Relaxed structures from a DFT study of S on O's site next to Sn on Zn's site in ZnO (P63mc)

They can include metastable forms, forms that only their symmetry keeps from distorting, and reference structures, such as a clean host or a free molecule. Many lattices were held, and may come from another functional. Learned potentials proposed many of the starting structures, and made any amorphous part.

A supercell with the defect (35 O, 1 S, 1 Sn and 35 Zn atoms, charge +2), relaxed in HSE06:
72
Lattice="1.6177 -8.4059 -5.2115 -1.6177 8.4059 -5.2115 9.7063 0 -5.2115" pbc="T T T"
O 8.116 -0.9 -13.652
Zn 9.642 -1.925 -12.996
Zn 8.014 0.937 -12.996
O 8.077 -4.689 -11.065
O 6.489 -1.831 -11.074
O 4.865 0.888 -11.08
O 6.443 3.738 -11.058
O 8.037 6.552 -11.076
O 9.664 -1.928 -11.04
O 8.021 0.961 -11.042
Zn 3.352 1.92 -10.57
O 1.622 0.922 -10.467
Zn 9.668 -3.784 -10.413
Zn 6.532 -3.663 -10.423
Zn 4.87 -0.957 -10.415
Zn 8.091 -0.907 -10.435
Zn 6.411 1.89 -10.423
Zn 4.858 4.707 -10.431
Zn 8.012 4.709 -10.418
O 8.074 -6.521 -8.452
O 3.242 -3.757 -8.464
O 6.476 -3.712 -8.458
O 9.684 -3.737 -8.45
O 1.618 -1.052 -8.496
O 8.07 -0.922 -8.47
O -0.087 1.928 -8.501
O 3.331 1.92 -8.498
O 6.47 1.881 -8.46
O 4.875 4.696 -8.462
O 8.075 4.66 -8.454
O 4.825 -0.925 -8.44
O 1.624 4.619 -8.427
Sn 1.619 0.927 -8.336
Zn 6.51 -7.517 -7.831
Zn 8.064 -4.663 -7.813
Zn 1.615 -4.616 -7.822
Zn 4.874 -4.626 -7.833
Zn 3.29 -1.936 -7.785
Zn 6.467 -1.856 -7.823
Zn 9.635 -1.883 -7.829
Zn 4.93 0.912 -7.787
Zn 8.048 0.915 -7.832
Zn 6.462 3.733 -7.82
Zn -0.036 3.815 -7.778
Zn 3.29 3.81 -7.784
Zn 1.675 6.498 -7.826
Zn 4.872 6.554 -7.829
O 4.874 -4.654 -5.866
O 1.62 -4.634 -5.854
O 6.471 -1.853 -5.855
S 1.618 0.936 -5.918
O 8.078 0.918 -5.869
O 1.656 6.511 -5.862
O 3.271 -1.948 -5.825
O 4.923 0.923 -5.833
O -0.048 3.824 -5.821
O 3.296 3.804 -5.828
Zn 1.519 -6.476 -5.363
Zn 0.003 7.319 -5.358
Zn 3.264 -3.8 -5.185
Zn 4.855 -0.945 -5.223
Zn 8.06 -0.923 -5.203
Zn 6.51 1.877 -5.203
Zn 1.635 4.648 -5.218
Zn 1.617 -1.224 -5.141
Zn -0.241 2.029 -5.135
Zn 3.49 2.012 -5.143
O 4.861 -0.951 -3.257
O 1.62 -0.982 -3.165
O -0.015 1.882 -3.165
O 3.261 1.874 -3.173
Zn 1.622 0.92 -2.946

A supercell with the defect (35 O, 1 S, 1 Sn and 35 Zn atoms, charge +2), relaxed in PBEsol:
72
Lattice="1.6177 -8.4059 -5.2115 -1.6177 8.4059 -5.2115 9.7063 0 -5.2115" pbc="T T T"
O 8.116 -0.9 -13.652
Zn 9.642 -1.927 -12.995
Zn 8.01 0.937 -12.994
O 8.077 -4.688 -11.066
O 6.49 -1.83 -11.075
O 4.868 0.885 -11.082
O 6.443 3.738 -11.059
O 8.035 6.551 -11.078
O 9.664 -1.929 -11.04
O 8.019 0.959 -11.042
Zn 3.353 1.921 -10.575
O 1.622 0.921 -10.481
Zn 9.67 -3.785 -10.411
Zn 6.535 -3.661 -10.421
Zn 4.871 -0.958 -10.411
Zn 8.093 -0.907 -10.435
Zn 6.409 1.892 -10.42
Zn 4.858 4.708 -10.429
Zn 8.011 4.709 -10.416
O 8.071 -6.519 -8.452
O 3.241 -3.758 -8.466
O 6.476 -3.71 -8.459
O 9.681 -3.737 -8.451
O 1.618 -1.076 -8.505
O 8.07 -0.923 -8.473
O -0.108 1.94 -8.508
O 3.35 1.933 -8.506
O 6.47 1.882 -8.46
O 4.876 4.698 -8.463
O 8.073 4.657 -8.455
O 4.826 -0.926 -8.44
O 1.623 4.619 -8.427
Sn 1.618 0.927 -8.328
Zn 6.509 -7.519 -7.831
Zn 8.063 -4.662 -7.811
Zn 1.614 -4.615 -7.823
Zn 4.874 -4.625 -7.834
Zn 3.292 -1.938 -7.783
Zn 6.467 -1.856 -7.821
Zn 9.634 -1.884 -7.829
Zn 4.931 0.911 -7.786
Zn 8.046 0.914 -7.832
Zn 6.46 3.733 -7.818
Zn -0.038 3.817 -7.776
Zn 3.291 3.812 -7.782
Zn 1.676 6.497 -7.827
Zn 4.872 6.555 -7.827
O 1.621 -4.63 -5.857
O 4.875 -4.649 -5.869
O 6.472 -1.853 -5.857
S 1.618 0.936 -5.895
O 8.075 0.915 -5.87
O 1.661 6.509 -5.864
O 3.273 -1.948 -5.824
O 4.924 0.921 -5.832
O -0.047 3.826 -5.82
O 3.298 3.806 -5.828
Zn 1.517 -6.475 -5.367
Zn 0.004 7.317 -5.364
Zn 3.264 -3.801 -5.181
Zn 4.855 -0.945 -5.222
Zn 8.06 -0.924 -5.199
Zn 6.511 1.879 -5.2
Zn 1.635 4.648 -5.218
Zn 1.618 -1.22 -5.141
Zn -0.238 2.028 -5.135
Zn 3.487 2.011 -5.143
O 4.862 -0.952 -3.259
O 1.62 -0.984 -3.164
O -0.018 1.883 -3.165
O 3.262 1.875 -3.172
Zn 1.621 0.919 -2.935

A supercell with the defect (35 O, 1 S, 1 Sn and 35 Zn atoms, charge +2), relaxed in RPBE:
72
Lattice="1.6177 -8.4059 -5.2115 -1.6177 8.4059 -5.2115 9.7063 0 -5.2115" pbc="T T T"
O 8.129 -0.891 -13.641
Zn 9.659 -1.917 -12.986
Zn 8.027 0.952 -12.988
O 8.086 -4.685 -11.069
O 6.495 -1.828 -11.078
O 4.886 0.867 -11.087
O 6.431 3.736 -11.061
O 8.016 6.542 -11.083
O 9.686 -1.912 -11.031
O 8.045 0.977 -11.034
O 1.625 0.915 -10.64
Zn 3.375 1.933 -10.629
Zn 8.101 -0.898 -10.451
Zn 9.675 -3.774 -10.411
Zn 6.537 -3.663 -10.431
Zn 4.876 -0.967 -10.395
Zn 6.418 1.889 -10.424
Zn 4.854 4.718 -10.427
Zn 8.006 4.698 -10.421
O 1.618 -1.067 -8.556
O -0.097 1.935 -8.563
O 3.342 1.93 -8.562
O 8.077 -6.518 -8.452
O 3.238 -3.746 -8.474
O 6.475 -3.705 -8.467
O 8.062 -0.925 -8.486
O 6.462 1.885 -8.462
O 4.871 4.697 -8.46
O 8.074 4.667 -8.458
O 9.688 -3.747 -8.448
O 4.808 -0.916 -8.426
Sn 1.621 0.926 -8.378
O 1.623 4.597 -8.416
Zn 6.518 -7.529 -7.841
Zn 8.058 -4.659 -7.813
Zn 1.615 -4.61 -7.833
Zn 4.871 -4.615 -7.844
Zn 3.271 -1.93 -7.768
Zn 9.623 -1.889 -7.84
Zn 6.458 -1.849 -7.826
Zn 4.914 0.925 -7.778
Zn 8.036 0.909 -7.841
Zn 6.463 3.738 -7.821
Zn -0.038 3.794 -7.763
Zn 3.294 3.792 -7.773
Zn 1.687 6.483 -7.839
Zn 4.879 6.559 -7.831
S 1.62 0.939 -5.952
O 1.623 -4.613 -5.864
O 4.869 -4.627 -5.875
O 6.466 -1.845 -5.86
O 8.056 0.904 -5.876
O 1.683 6.494 -5.872
O 3.247 -1.935 -5.811
O 4.9 0.937 -5.824
O -0.047 3.805 -5.807
O 3.304 3.779 -5.818
Zn 1.501 -6.467 -5.421
Zn 0.008 7.286 -5.412
Zn 3.259 -3.792 -5.171
Zn 4.844 -0.937 -5.239
Zn 8.055 -0.926 -5.186
Zn 6.501 1.882 -5.202
Zn 1.641 4.632 -5.227
Zn 1.616 -1.161 -5.087
Zn -0.188 2.003 -5.082
Zn 3.441 1.985 -5.087
O 4.866 -0.96 -3.273
O 1.622 -0.968 -3.112
O 0.004 1.868 -3.113
O 3.242 1.862 -3.118
Zn 1.623 0.912 -2.634

A supercell with the defect (35 O, 1 S, 1 Sn and 35 Zn atoms, charge +2), relaxed in r2SCAN:
72
Lattice="1.6177 -8.4059 -5.2115 -1.6177 8.4059 -5.2115 9.7063 0 -5.2115" pbc="T T T"
O 8.12 -0.896 -13.648
Zn 9.646 -1.925 -12.995
Zn 8.013 0.943 -12.993
O 8.079 -4.688 -11.066
O 6.49 -1.831 -11.076
O 4.869 0.883 -11.083
O 6.441 3.737 -11.06
O 8.03 6.55 -11.076
O 9.668 -1.926 -11.038
O 8.023 0.964 -11.04
Zn 3.356 1.922 -10.586
O 1.621 0.919 -10.501
Zn 9.67 -3.782 -10.412
Zn 6.534 -3.663 -10.424
Zn 4.872 -0.959 -10.409
Zn 8.094 -0.906 -10.44
Zn 6.41 1.89 -10.422
Zn 4.858 4.71 -10.43
Zn 8.008 4.707 -10.418
O 8.072 -6.518 -8.453
O 3.242 -3.758 -8.469
O 6.476 -3.709 -8.46
O 1.619 -1.067 -8.512
O 8.07 -0.924 -8.475
O -0.1 1.936 -8.518
O 3.343 1.928 -8.516
O 6.469 1.882 -8.46
O 4.877 4.699 -8.462
O 8.074 4.66 -8.455
O 9.682 -3.737 -8.45
O 4.822 -0.924 -8.436
O 1.625 4.614 -8.425
Sn 1.619 0.927 -8.346
Zn 6.512 -7.521 -7.834
Zn 8.062 -4.661 -7.814
Zn 1.614 -4.612 -7.825
Zn 4.874 -4.623 -7.834
Zn 3.288 -1.94 -7.782
Zn 6.466 -1.854 -7.823
Zn 9.632 -1.883 -7.829
Zn 4.928 0.915 -7.786
Zn 8.043 0.912 -7.834
Zn 6.461 3.733 -7.819
Zn -0.039 3.813 -7.775
Zn 3.294 3.808 -7.783
Zn 1.68 6.494 -7.829
Zn 4.874 6.557 -7.828
O 1.621 -4.627 -5.857
O 4.874 -4.646 -5.869
O 6.47 -1.851 -5.857
S 1.617 0.937 -5.914
O 8.073 0.914 -5.871
O 1.664 6.506 -5.865
O 3.267 -1.947 -5.823
O 4.92 0.925 -5.831
O -0.049 3.823 -5.818
O 3.3 3.799 -5.828
Zn 1.514 -6.473 -5.379
Zn 0.005 7.308 -5.372
Zn 3.263 -3.8 -5.18
Zn 4.852 -0.944 -5.228
Zn 8.058 -0.923 -5.196
Zn 6.509 1.878 -5.203
Zn 1.637 4.643 -5.223
Zn 1.618 -1.213 -5.128
Zn -0.234 2.027 -5.122
Zn 3.482 2.007 -5.129
O 4.864 -0.953 -3.262
O 1.622 -0.981 -3.152
O -0.014 1.881 -3.152
O 3.258 1.872 -3.159
Zn 1.62 0.918 -2.877
